Relaxed crystal structures

Cu2WS4 (P-42m), relaxed in r2SCAN+D4:
{"group": "P-42m", "cell": {"a": 5.391, "c": 5.224}, "sites": [["Cu", "2e", 0.5, 0, 0], ["W", "1a", 0, 0, 0], ["S", "4n", 0.239, 0.239, 0.2466]]}

CuHS (P-3m1), relaxed in r2SCAN+D4:
{"group": "P-3m1", "cell": {"a": 3.894, "c": 6.238}, "sites": [["Cu", "2d", "1/3", "2/3", 0.7993], ["S", "2d", "1/3", "2/3", 0.243], ["H", "2d", "1/3", "2/3", 0.4646]]}

CuHS (P4/nmm), relaxed in r2SCAN+D4:
{"group": "P4/nmm", "origin": 1, "cell": {"a": 4.071, "c": 4.841}, "sites": [["Cu", "2a", 0, 0, 0], ["S", "2c", 0, 0.5, 0.2324], ["H", "2c", 0, 0.5, 0.5121]]}

CuHS (Pmn21), relaxed in r2SCAN+D4:
{"group": "Pmn2_1", "cell": {"a": 3.997, "b": 5.05, "c": 4.258}, "sites": [["Cu", "2a", 0, 0.8986, 0.678], ["S", "2a", 0, 0.2364, 0.0276], ["H", "2a", 0, 0.4538, 0.8373]]}

CuHS (P21), relaxed in r2SCAN+D4:
{"group": "P2_1", "cell": {"a": 4.006, "b": 4.163, "c": 5.113, "beta": 94.75}, "sites": [["Cu", "2a", 0.1899, 0, 0.0918], ["H", "2a", 0.2393, 0.16, 0.5494], ["S", "2a", 0.2853, 0.3514, 0.7654]]}

Cu4SI2 (P-3m1), relaxed in r2SCAN+D4:
{"group": "P-3m1", "cell": {"a": 4.017, "c": 10.46}, "sites": [["S", "1a", 0, 0, 0], ["Cu", "2c", 0, 0, 0.2152], ["Cu", "2d", "1/3", "2/3", 0.0704], ["I", "2d", "1/3", "2/3", 0.3332]]}

Cu4SI2 (P21), relaxed in r2SCAN+D4:
{"group": "P2_1", "cell": {"a": 7.182, "b": 4.16, "c": 10.233, "beta": 90.3}, "sites": [["Cu", "2a", 0.0137, 0, 0.0705], ["Cu", "2a", 0.2388, 0.2874, 0.2292], ["Cu", "2a", 0.2486, 0.3079, 0.7735], ["Cu", "2a", 0.296, 0.8064, 0.9199], ["S", "2a", 0.2659, 0.3015, 0.0062], ["I", "2a", 0.0818, 0.7884, 0.3336], ["I", "2a", 0.4229, 0.8019, 0.6689]]}

Cu4SBr2 (P21), relaxed in r2SCAN+D4:
{"group": "P2_1", "cell": {"a": 6.622, "b": 4.099, "c": 9.803, "beta": 87.89}, "sites": [["Cu", "2a", 0.0129, 0, 0.0719], ["Cu", "2a", 0.2704, 0.2832, 0.2287], ["Cu", "2a", 0.2499, 0.2896, 0.7539], ["Cu", "2a", 0.3367, 0.7901, 0.9046], ["S", "2a", 0.2847, 0.2866, -0.0032], ["Br", "2a", 0.0987, 0.7783, 0.3253], ["Br", "2a", 0.4115, 0.7869, 0.6461]]}

Cu4SI2 (C2), relaxed in r2SCAN+D4:
{"group": "C2", "cell": {"a": 7.084, "b": 4.231, "c": 10.22, "beta": 90.86}, "sites": [["Cu", "4c", 0.0005, 0, 0.2285], ["Cu", "4c", 0.2282, 0.2959, 0.0798], ["S", "2a", 0, 0.9808, 0], ["I", "4c", 0.1648, 0.5056, 0.3324]]}

Cu4SI2 (C2), relaxed in r2SCAN+D4:
{"group": "C2", "cell": {"a": 7.168, "b": 4.108, "c": 10.358, "beta": 88.52}, "sites": [["Cu", "4c", 0.0359, 0.0083, 0.2033], ["Cu", "4c", 0.2248, 0.5001, 0.0817], ["S", "2a", 0, 0.8176, 0], ["I", "4c", 0.1757, 0.4729, 0.3332]]}

CuHS (Pca21), relaxed in r2SCAN+D4:
{"group": "Pca2_1", "cell": {"a": 6.83, "b": 3.99, "c": 6.579}, "sites": [["Cu", "4a", 0.1251, 0.1151, 0.042], ["S", "4a", 0.0966, 0.2009, 0.3759], ["H", "4a", 1.0267, 0.5171, 0.4195]]}

Cu2SO4 (Fddd), relaxed in r2SCAN+D4:
{"group": "Fddd", "origin": 2, "cell": {"a": 4.334, "b": 14.517, "c": 10.899}, "sites": [["S", "8a", 0.125, 0.125, 0.125], ["Cu", "16f", 0.125, 0.82, 0.125], ["O", "32h", 0.3193, 0.1853, 0.2029]]}
